Relaxed point defects in Ba2HoCu2CoO7 (Pmmm)

Each is one defect in a periodic cell, named by the atoms that it adds and removes. Nearby atoms may have rearranged, and its site needn't be the most stable one. Unless it was free, the lattice is the bulk crystal's, which may come from another functional.

One interstitial Cu atom (Ba16Co8Cu17Ho8O56, net moment 1 μB), relaxed in r2SCAN+U with the lattice free:
105
Lattice="-7.7085 7.6821 0.0444 -7.7077 -7.6813 -0.0115 -19.2958 0.0437 11.9841" pbc="T T T"
Ho -7.691 -3.866 0.004
Ho -7.689 -0.022 0.035
Ho -11.545 3.817 0.04
Ho -11.554 -0.03 0.097
O -11.546 -5.799 1.39
O -13.465 -3.883 1.375
O -9.61 -3.878 1.376
O -15.41 -1.962 1.396
O -11.534 -1.959 1.42
O -7.694 -1.957 1.425
O -17.332 -0.033 1.42
O -13.478 -0.027 1.446
O -5.774 -0.033 1.404
O -15.397 1.89 1.445
O -7.7 1.893 1.434
O -13.469 3.812 1.442
O -9.615 3.812 1.433
Cu -9.619 -5.8 1.55
O -9.624 -0.031 1.461
O -11.539 1.888 1.459
O -11.549 5.735 1.455
Cu -13.473 -1.961 1.631
Cu -9.613 -1.957 1.584
Cu -5.768 -1.951 1.593
Cu -13.467 1.893 1.628
Cu -9.619 1.892 1.602
Cu -5.77 1.884 1.597
Cu -9.625 5.731 1.585
Ba -11.468 -3.964 3.576
Ba -15.476 -3.893 3.636
Ba -15.444 -0.004 3.593
Ba -19.271 -0.036 3.732
Ba -11.474 -0.026 3.725
Ba -7.69 -0.039 3.747
Ba -15.418 3.787 3.723
Ba -11.542 3.845 3.722
O -13.477 -1.962 3.975
O -13.529 -5.8 4.123
O -17.337 1.871 4.135
O -9.629 -1.989 4.166
O -17.309 -1.906 4.185
O -13.325 1.921 4.188
O -9.628 1.921 4.183
O -13.512 5.73 4.185
Co -13.296 -2.467 5.678
Co -17.298 -5.749 5.982
O -16.97 -3.846 6.003
O -20.686 -3.728 6.009
Co -21.163 -1.916 5.998
Co -17.335 -1.88 5.992
O -21.478 -0.047 5.972
O -17.844 -0.048 6.01
O -9.836 -0.014 5.98
O -15.086 1.1 5.961
Co -21.107 1.825 6.008
Co -17.244 1.86 6.005
Co -13.6 2.187 5.981
O -20.36 3.492 5.987
O -16.848 3.831 6.022
Co -17.294 5.694 6.023
Cu -14.002 -0.309 6.412
O -21.097 5.946 7.454
O -21.069 -5.776 7.782
O -25.036 -1.966 7.824
O -21.22 -1.925 7.819
O -17.307 -1.884 7.812
O -25.007 1.94 7.844
O -21.258 1.912 7.828
O -17.434 1.93 7.858
Ba -23.132 -3.842 8.29
Ba -19.253 -3.815 8.263
Ba -23.112 -0.003 8.253
Ba -19.324 0.005 8.259
Ba -19.241 3.832 8.346
Ba -23.161 3.876 8.29
Ba -26.858 0.035 8.351
Ba -15.644 0.124 8.543
Cu -25.086 -5.729 10.442
Cu -25.059 -1.903 10.411
Cu -21.212 -1.91 10.375
Cu -28.911 1.935 10.429
Cu -25.054 1.937 10.408
Cu -21.217 1.942 10.383
Cu -28.92 -1.887 10.468
O -19.286 -1.905 10.524
O -21.206 3.878 10.542
Cu -25.074 5.775 10.45
O -23.147 -5.736 10.573
O -25.063 -3.818 10.572
O -21.203 -3.832 10.555
O -26.993 -1.888 10.566
O -23.135 -1.914 10.554
O -28.936 0.02 10.622
O -25.06 0.015 10.571
O -21.218 0.014 10.558
O -17.378 0.021 10.605
O -26.978 1.927 10.582
O -23.135 1.945 10.555
O -19.298 1.947 10.569
O -25.053 3.858 10.56
O -23.141 5.789 10.585
Ho -23.137 0.014 11.973
Ho -19.291 0.006 11.957
Ho -26.983 3.855 11.988
Ho -23.145 3.853 11.971
